Relaxed structures from a DFT study of these cases:
- HfI4 adsorbed on a full inhibitor layer of (dimethylamino)trimethylsilane (bound by SiMe3(NMe2) → SiC5H14N* + ½ H2; 1.9 per nm²) on bare Ru(0001)
- the reaction HfI4 → HfI3* + I* at a full inhibitor layer of (dimethylamino)trimethylsilane (bound by SiMe3(NMe2) → SiC5H14N* + ½ H2; 1.9 per nm²) on bare Ru(0001)
- the reaction [C5H14NSi]* + HfI4 → I* + [C5H14NSi]HfI3* at a full inhibitor layer of (dimethylamino)trimethylsilane (bound by SiMe3(NMe2) → SiC5H14N* + ½ H2; 1.9 per nm²) on bare Ru(0001)
- HfI4 adsorbed on a full inhibitor layer of (dimethylamino)trimethylsilane (bound by SiMe3(NMe2) → SiC5H14N* + ½ H2; 1.9 per nm²), less one molecule per cell, on bare Ru(0001)

They can include metastable forms and reference structures, such as a clean host or a free molecule. Learned potentials proposed many of the starting structures, and made any amorphous part.

A slab (C10H28HfI4N2Ru100Si2), relaxed in r2SCAN+rVV10 with the first 50 atoms held:
147
Lattice="13.485 0 0 -6.7425 11.6784 0 0 0 25" pbc="T T F"
Ru 0 1.557 6
Ru 2.697 1.557 6
Ru 5.394 1.557 6
Ru 8.091 1.557 6
Ru 10.788 1.557 6
Ru -1.349 3.893 6
Ru 1.348 3.893 6
Ru 4.045 3.893 6
Ru 6.742 3.893 6
Ru 9.439 3.893 6
Ru -2.697 6.229 6
Ru 0 6.229 6
Ru 2.697 6.229 6
Ru 5.394 6.229 6
Ru 8.091 6.229 6
Ru -4.046 8.564 6
Ru -1.349 8.564 6
Ru 1.348 8.564 6
Ru 4.045 8.564 6
Ru 6.742 8.564 6
Ru -5.394 10.9 6
Ru -2.697 10.9 6
Ru 0 10.9 6
Ru 2.697 10.9 6
Ru 5.394 10.9 6
Ru 1.348 0.779 8.126
Ru 4.045 0.779 8.126
Ru 6.742 0.779 8.126
Ru 9.439 0.779 8.126
Ru 12.136 0.779 8.126
Ru 0 3.114 8.126
Ru 2.697 3.114 8.126
Ru 5.394 3.114 8.126
Ru 8.091 3.114 8.126
Ru 10.788 3.114 8.126
Ru -1.349 5.45 8.126
Ru 1.348 5.45 8.126
Ru 4.045 5.45 8.126
Ru 6.742 5.45 8.126
Ru 9.439 5.45 8.126
Ru -2.697 7.786 8.126
Ru 0 7.786 8.126
Ru 2.697 7.786 8.126
Ru 5.394 7.786 8.126
Ru 8.091 7.786 8.126
Ru -4.046 10.121 8.126
Ru -1.349 10.121 8.126
Ru 1.348 10.121 8.126
Ru 4.045 10.121 8.126
Ru 6.742 10.121 8.126
Ru 5.392 1.568 10.238
Ru 4.039 3.899 10.237
Ru 6.749 3.891 10.234
Ru 5.403 6.226 10.243
Ru -4.033 8.582 10.216
Ru -1.338 8.563 10.234
Ru 4.037 8.584 10.201
Ru 0.001 1.56 10.258
Ru 2.691 1.578 10.252
Ru 8.099 1.556 10.252
Ru 10.794 1.559 10.256
Ru -1.349 3.886 10.251
Ru 1.34 3.897 10.254
Ru 9.439 3.877 10.254
Ru -2.694 6.226 10.253
Ru 0.004 6.232 10.256
Ru 2.699 6.23 10.251
Ru 8.073 6.219 10.253
Ru 1.334 8.57 10.257
Ru 6.744 8.571 10.26
Ru -5.396 10.891 10.282
Ru -2.69 10.884 10.268
Ru 0.007 10.882 10.262
Ru 2.688 10.896 10.261
Ru 5.394 10.888 10.274
Ru 1.381 0.8 12.3
Ru 4.044 0.776 12.266
Ru 6.728 0.761 12.278
Ru 9.474 0.791 12.288
Ru 12.113 0.769 12.29
Ru 2.68 3.109 12.336
Ru 5.387 3.13 12.291
Ru 8.108 3.101 12.331
Ru 10.774 3.088 12.281
Ru 9.482 5.426 12.29
Ru -1.331 5.47 12.281
Ru 1.366 5.481 12.301
Ru 4.022 5.474 12.282
Ru 8.154 7.741 12.306
Ru -2.655 7.786 12.301
Ru -0.005 7.78 12.29
Ru 2.704 7.776 12.281
Ru 5.294 7.77 12.316
Ru -4.054 10.13 12.33
Ru 4.061 10.114 12.29
Ru -0.052 3.137 12.391
Ru 6.71 5.469 12.382
Ru 1.389 10.102 12.412
Ru 6.721 10.14 12.422
Ru -1.33 10.164 12.351
C -1.115 11.417 14.096
H 6.347 0.636 14.179
C 2.495 2.278 14.286
H 1.954 1.307 14.395
Hf 6.603 7.813 14.402
H 4.699 0.139 14.545
H 1.531 5.817 14.527
I 6.686 3.851 14.567
I 9.481 6.794 14.637
H 3.483 2.103 14.733
N -0.231 3.214 14.7
H -0.769 5.275 14.703
N 1.485 10.205 14.717
H 3.31 11.269 14.737
H 8.608 0.628 14.781
H 11.656 1.833 14.757
H -2.128 4.13 14.834
I -5.407 10.324 14.838
H -0.778 7.927 14.907
H 3.176 8.951 14.916
H -0.229 1.106 14.993
H 1.626 8.1 14.963
C -1.097 4.325 15.145
C 2.298 11.368 15.147
C -0.846 1.973 15.224
Si 1.465 3.402 15.326
C 2.146 9.004 15.279
Si -0.22 10.339 15.331
C 1.883 5.216 15.386
H 2.967 5.357 15.433
C -0.888 8.65 15.721
H -1.959 8.745 15.918
H -1.081 4.429 16.241
H 2.372 11.415 16.241
H -0.982 2.032 16.312
H 1.445 5.674 16.28
H 2.176 9.044 16.377
H -0.412 8.255 16.624
I 5.37 7.295 16.845
H 6.837 0.626 16.866
C -0.196 11.257 16.969
C 1.502 2.819 17.112
H 1.378 1.738 17.203
H -1.208 11.237 17.385
H 2.48 3.075 17.531
H 0.749 3.306 17.737
H 0.462 10.789 17.706

A slab (C10H28HfI4N2Ru100Si2), relaxed in r2SCAN+rVV10 with the first 50 atoms held:
147
Lattice="13.485 0 0 -6.7425 11.6784 0 0 0 25" pbc="T T F"
Ru 0 1.557 6
Ru 2.697 1.557 6
Ru 5.394 1.557 6
Ru 8.091 1.557 6
Ru 10.788 1.557 6
Ru -1.349 3.893 6
Ru 1.348 3.893 6
Ru 4.045 3.893 6
Ru 6.742 3.893 6
Ru 9.439 3.893 6
Ru -2.697 6.229 6
Ru 0 6.229 6
Ru 2.697 6.229 6
Ru 5.394 6.229 6
Ru 8.091 6.229 6
Ru -4.046 8.564 6
Ru -1.349 8.564 6
Ru 1.348 8.564 6
Ru 4.045 8.564 6
Ru 6.742 8.564 6
Ru -5.394 10.9 6
Ru -2.697 10.9 6
Ru 0 10.9 6
Ru 2.697 10.9 6
Ru 5.394 10.9 6
Ru 1.348 0.779 8.126
Ru 4.045 0.779 8.126
Ru 6.742 0.779 8.126
Ru 9.439 0.779 8.126
Ru 12.136 0.779 8.126
Ru 0 3.114 8.126
Ru 2.697 3.114 8.126
Ru 5.394 3.114 8.126
Ru 8.091 3.114 8.126
Ru 10.788 3.114 8.126
Ru -1.349 5.45 8.126
Ru 1.348 5.45 8.126
Ru 4.045 5.45 8.126
Ru 6.742 5.45 8.126
Ru 9.439 5.45 8.126
Ru -2.697 7.786 8.126
Ru 0 7.786 8.126
Ru 2.697 7.786 8.126
Ru 5.394 7.786 8.126
Ru 8.091 7.786 8.126
Ru -4.046 10.121 8.126
Ru -1.349 10.121 8.126
Ru 1.348 10.121 8.126
Ru 4.045 10.121 8.126
Ru 6.742 10.121 8.126
Ru 8.101 1.548 10.246
Ru 0.008 1.569 10.25
Ru 2.692 1.571 10.247
Ru 5.388 1.565 10.243
Ru 6.743 3.876 10.211
Ru -4.047 8.573 10.242
Ru -1.341 8.561 10.235
Ru 4.03 8.565 10.203
Ru 6.746 8.561 10.249
Ru 5.388 10.889 10.242
Ru 10.783 1.561 10.251
Ru -1.338 3.888 10.255
Ru 1.347 3.885 10.266
Ru 4.042 3.897 10.276
Ru 9.444 3.887 10.26
Ru -2.693 6.224 10.254
Ru 0.002 6.225 10.257
Ru 2.699 6.228 10.265
Ru 5.398 6.23 10.253
Ru 8.083 6.23 10.261
Ru 1.335 8.574 10.273
Ru -5.382 10.913 10.26
Ru -2.698 10.886 10.256
Ru 0.004 10.882 10.255
Ru 2.688 10.9 10.252
Ru 12.131 0.737 12.285
Ru 1.301 0.763 12.344
Ru 4.026 0.762 12.292
Ru 6.719 0.764 12.269
Ru 9.456 0.785 12.286
Ru 2.694 3.091 12.3
Ru 5.369 3.11 12.31
Ru 8.126 3.085 12.313
Ru 10.779 3.109 12.289
Ru 6.759 5.41 12.34
Ru 9.474 5.445 12.302
Ru -1.319 5.473 12.286
Ru 1.326 5.474 12.294
Ru -2.67 7.801 12.302
Ru -0.011 7.767 12.29
Ru 2.688 7.787 12.291
Ru 5.371 7.867 12.319
Ru -4.04 10.118 12.297
Ru 4.042 10.091 12.276
Ru 6.759 10.126 12.314
Ru -1.353 10.169 12.345
Ru -0.016 3.139 12.42
Ru 4.011 5.466 12.372
Ru 8.079 7.791 12.362
Ru 1.385 10.12 12.414
C 0.053 0.206 14.04
C -1.172 11.499 14.045
H 12.394 0.383 14.147
H 6.329 0.692 14.138
H 4.653 0.28 14.474
Hf 6.207 6.966 14.474
H 6.891 10.871 14.493
I 6.816 3.812 14.598
I 9.332 6.919 14.638
H 11.266 2.222 14.722
N -0.245 3.037 14.727
H -2.127 3.999 14.689
N 1.4 10.277 14.735
H 8.56 0.691 14.782
H 3.241 11.304 14.764
H 2.918 2.275 14.874
H -0.907 8.022 14.945
H -0.065 5.123 15.006
H 1.501 8.176 14.992
H 3.068 9.005 14.963
C -1.674 3.09 15.109
H 1.452 4.222 15.106
I 3.657 5.814 15.099
C 2.227 11.427 15.164
Si 0.547 1.499 15.299
C 2.033 9.07 15.313
Si -0.315 10.434 15.321
C 0.399 4.2 15.368
C 2.355 1.766 15.663
C -1.016 8.766 15.74
H 2.806 0.777 15.792
H -2.087 8.887 15.92
H -1.793 3.124 16.199
H 2.293 11.484 16.258
H 2.05 9.114 16.412
H 0.298 4.158 16.463
H 2.48 2.317 16.6
I 6.222 8.747 16.632
H -0.562 8.383 16.658
H 6.758 0.755 16.807
H 12.215 0.741 16.859
C -0.226 1.049 16.946
C -0.306 11.397 16.932
H -1.328 11.419 17.324
H 0.321 0.202 17.369
H -0.167 1.871 17.667
H 0.321 10.934 17.699

A slab (C10H28N2Ru100Si2), relaxed in r2SCAN+rVV10 with the first 50 atoms held:
142
Lattice="13.485 0 0 -6.7425 11.6784 0 0 0 25" pbc="T T F"
Ru 0 1.557 6
Ru 2.697 1.557 6
Ru 5.394 1.557 6
Ru 8.091 1.557 6
Ru 10.788 1.557 6
Ru -1.349 3.893 6
Ru 1.348 3.893 6
Ru 4.045 3.893 6
Ru 6.742 3.893 6
Ru 9.439 3.893 6
Ru -2.697 6.229 6
Ru 0 6.229 6
Ru 2.697 6.229 6
Ru 5.394 6.229 6
Ru 8.091 6.229 6
Ru -4.046 8.564 6
Ru -1.349 8.564 6
Ru 1.348 8.564 6
Ru 4.045 8.564 6
Ru 6.742 8.564 6
Ru -5.394 10.9 6
Ru -2.697 10.9 6
Ru 0 10.9 6
Ru 2.697 10.9 6
Ru 5.394 10.9 6
Ru 1.348 0.779 8.126
Ru 4.045 0.779 8.126
Ru 6.742 0.779 8.126
Ru 9.439 0.779 8.126
Ru 12.136 0.779 8.126
Ru 0 3.114 8.126
Ru 2.697 3.114 8.126
Ru 5.394 3.114 8.126
Ru 8.091 3.114 8.126
Ru 10.788 3.114 8.126
Ru -1.349 5.45 8.126
Ru 1.348 5.45 8.126
Ru 4.045 5.45 8.126
Ru 6.742 5.45 8.126
Ru 9.439 5.45 8.126
Ru -2.697 7.786 8.126
Ru 0 7.786 8.126
Ru 2.697 7.786 8.126
Ru 5.394 7.786 8.126
Ru 8.091 7.786 8.126
Ru -4.046 10.121 8.126
Ru -1.349 10.121 8.126
Ru 1.348 10.121 8.126
Ru 4.045 10.121 8.126
Ru 6.742 10.121 8.126
Ru 2.695 1.565 10.24
Ru 5.395 1.568 10.245
Ru 8.094 1.559 10.246
Ru 6.741 3.893 10.247
Ru -0.002 6.227 10.249
Ru -1.346 8.559 10.225
Ru 4.046 8.566 10.248
Ru -2.698 10.888 10.249
Ru 0.008 10.888 10.25
Ru 5.386 10.891 10.245
Ru 0.006 1.569 10.253
Ru 10.777 1.561 10.253
Ru -1.341 3.888 10.259
Ru 1.347 3.887 10.264
Ru 4.045 3.894 10.256
Ru 9.438 3.897 10.261
Ru -2.699 6.226 10.252
Ru 2.696 6.228 10.257
Ru 5.394 6.231 10.251
Ru 8.092 6.23 10.251
Ru -4.049 8.565 10.25
Ru 1.341 8.571 10.261
Ru 6.741 8.557 10.26
Ru -5.385 10.909 10.256
Ru 2.688 10.895 10.257
Ru 12.127 0.748 12.294
Ru 1.3 0.76 12.337
Ru 4.04 0.766 12.3
Ru 6.719 0.798 12.299
Ru 9.441 0.801 12.295
Ru 2.722 3.121 12.297
Ru 8.098 3.126 12.303
Ru 10.75 3.125 12.298
Ru 5.382 3.154 12.301
Ru 4.047 5.449 12.306
Ru 6.743 5.442 12.305
Ru -1.361 5.481 12.29
Ru 1.356 5.47 12.295
Ru 9.44 5.457 12.304
Ru -2.704 7.786 12.298
Ru -0.018 7.762 12.29
Ru 2.711 7.767 12.294
Ru 5.388 7.777 12.307
Ru 8.099 7.781 12.305
Ru -4.044 10.081 12.3
Ru 4.045 10.093 12.287
Ru 6.76 10.11 12.318
Ru -1.354 10.166 12.33
Ru 0.008 3.146 12.407
Ru 1.376 10.096 12.414
C 0.059 0.236 14.043
C -1.18 11.509 14.027
H 12.407 0.453 14.161
H 6.332 0.688 14.173
H 4.643 0.278 14.466
H 6.882 10.892 14.482
N -0.021 3.114 14.724
N 1.325 10.116 14.729
H 11.415 2.536 14.829
H -1.781 4.283 14.804
H -1.022 7.916 14.825
H 3.199 11.077 14.846
H 8.559 0.507 14.866
H 3.051 2.088 14.906
H 0.381 5.174 14.929
H 1.327 7.999 14.934
H 1.825 4.15 14.952
H 2.925 8.755 14.965
C -1.41 3.329 15.195
C 2.181 11.218 15.226
Si 0.628 1.507 15.289
C 0.789 4.221 15.285
C 1.885 8.864 15.292
Si -0.408 10.327 15.258
C -1.223 8.682 15.58
H -2.308 8.829 15.581
C 2.445 1.615 15.683
H 2.812 0.59 15.806
H -1.457 3.357 16.29
H 2.212 11.231 16.323
H 0.754 4.215 16.384
H 1.865 8.886 16.392
H 2.602 2.142 16.629
H -0.93 8.3 16.563
H 12.22 0.901 16.832
H 6.701 0.551 16.864
C -0.195 1.094 16.928
C -0.402 11.201 16.922
H 0.269 0.184 17.319
H -1.432 11.234 17.29
H -0.055 1.876 17.678
H 0.189 10.67 17.673

A slab (C10H28HfI4N2Ru100Si2), relaxed in r2SCAN+rVV10 with the first 50 atoms held:
147
Lattice="13.485 0 0 -6.7425 11.6784 0 0 0 25" pbc="T T F"
Ru 0 1.557 6
Ru 2.697 1.557 6
Ru 5.394 1.557 6
Ru 8.091 1.557 6
Ru 10.788 1.557 6
Ru -1.349 3.893 6
Ru 1.348 3.893 6
Ru 4.045 3.893 6
Ru 6.742 3.893 6
Ru 9.439 3.893 6
Ru -2.697 6.229 6
Ru 0 6.229 6
Ru 2.697 6.229 6
Ru 5.394 6.229 6
Ru 8.091 6.229 6
Ru -4.046 8.564 6
Ru -1.349 8.564 6
Ru 1.348 8.564 6
Ru 4.045 8.564 6
Ru 6.742 8.564 6
Ru -5.394 10.9 6
Ru -2.697 10.9 6
Ru 0 10.9 6
Ru 2.697 10.9 6
Ru 5.394 10.9 6
Ru 1.348 0.779 8.126
Ru 4.045 0.779 8.126
Ru 6.742 0.779 8.126
Ru 9.439 0.779 8.126
Ru 12.136 0.779 8.126
Ru 0 3.114 8.126
Ru 2.697 3.114 8.126
Ru 5.394 3.114 8.126
Ru 8.091 3.114 8.126
Ru 10.788 3.114 8.126
Ru -1.349 5.45 8.126
Ru 1.348 5.45 8.126
Ru 4.045 5.45 8.126
Ru 6.742 5.45 8.126
Ru 9.439 5.45 8.126
Ru -2.697 7.786 8.126
Ru 0 7.786 8.126
Ru 2.697 7.786 8.126
Ru 5.394 7.786 8.126
Ru 8.091 7.786 8.126
Ru -4.046 10.121 8.126
Ru -1.349 10.121 8.126
Ru 1.348 10.121 8.126
Ru 4.045 10.121 8.126
Ru 6.742 10.121 8.126
Ru 0 1.568 10.24
Ru 2.697 1.568 10.239
Ru 5.394 1.553 10.247
Ru 8.09 1.56 10.241
Ru 6.74 3.879 10.212
Ru 5.403 6.231 10.236
Ru -4.046 8.566 10.247
Ru 4.021 8.568 10.202
Ru 10.784 1.558 10.25
Ru -1.338 3.891 10.256
Ru 1.342 3.887 10.263
Ru 4.048 3.89 10.262
Ru 9.439 3.885 10.261
Ru -2.689 6.219 10.262
Ru 0.002 6.221 10.261
Ru 2.699 6.231 10.261
Ru 8.086 6.237 10.259
Ru -1.337 8.561 10.253
Ru 1.342 8.573 10.286
Ru 6.747 8.568 10.256
Ru -5.397 10.914 10.256
Ru -2.687 10.888 10.251
Ru 0.008 10.885 10.26
Ru 2.686 10.893 10.256
Ru 5.385 10.891 10.259
Ru 1.335 0.75 12.309
Ru 4.043 0.774 12.267
Ru 6.736 0.788 12.264
Ru 9.46 0.793 12.273
Ru 12.092 0.758 12.264
Ru 2.7 3.084 12.296
Ru 5.381 3.089 12.316
Ru 8.109 3.102 12.309
Ru 10.777 3.112 12.284
Ru -1.322 5.437 12.292
Ru 6.762 5.419 12.337
Ru 9.477 5.438 12.312
Ru 1.33 5.452 12.296
Ru 4.031 5.458 12.311
Ru -2.669 7.765 12.297
Ru -0.011 7.759 12.305
Ru 2.695 7.759 12.337
Ru 5.373 7.873 12.298
Ru -4.062 10.145 12.287
Ru -1.381 10.137 12.339
Ru 4.048 10.128 12.294
Ru 6.75 10.136 12.335
Ru -0.015 3.077 12.416
Ru 8.072 7.789 12.38
Ru 1.347 10.163 12.408
C -5.643 11.653 14.275
C -1.727 10.428 14.428
H 8.864 0.772 14.55
Hf 6.195 7.009 14.452
H 0.204 7.418 14.54
H 6.941 11.06 14.538
H 7.073 0.753 14.553
H 11.198 2.936 14.646
H 2.98 3.095 14.583
I 9.385 6.952 14.635
H 11.802 1.259 14.686
N -0.17 2.765 14.702
I 6.661 3.948 14.654
N 1.256 10.513 14.7
H -4.781 11.086 14.672
H -1.899 11.483 14.697
I 3.302 6.297 14.783
H -2.609 9.868 14.775
H 3.357 10.442 14.922
C 7.974 0.279 14.977
H -0.786 4.753 15.041
C 11.972 2.275 15.069
H 0.964 4.507 15.116
H 2.532 8.91 15.223
Si 1.072 1.55 15.283
C 2.717 2.421 15.415
C 0.002 4.07 15.378
Si -0.275 9.79 15.375
C 2.465 9.983 15.366
H 3.519 1.68 15.472
C -0.118 7.935 15.46
H -1.095 7.522 15.727
H 7.977 0.48 16.058
H 11.843 2.261 16.16
H 0.594 7.649 16.24
H 2.752 3.028 16.326
H 2.458 10.211 16.44
H -0.069 3.962 16.47
I 6.185 8.72 16.659
C 0.594 1.09 17.041
H 13.186 0.464 17.083
C -0.41 10.347 17.169
H -0.641 11.41 17.268
H 1.412 0.498 17.462
H -1.24 9.797 17.623
H 0.448 1.955 17.694
H 0.48 10.132 17.765
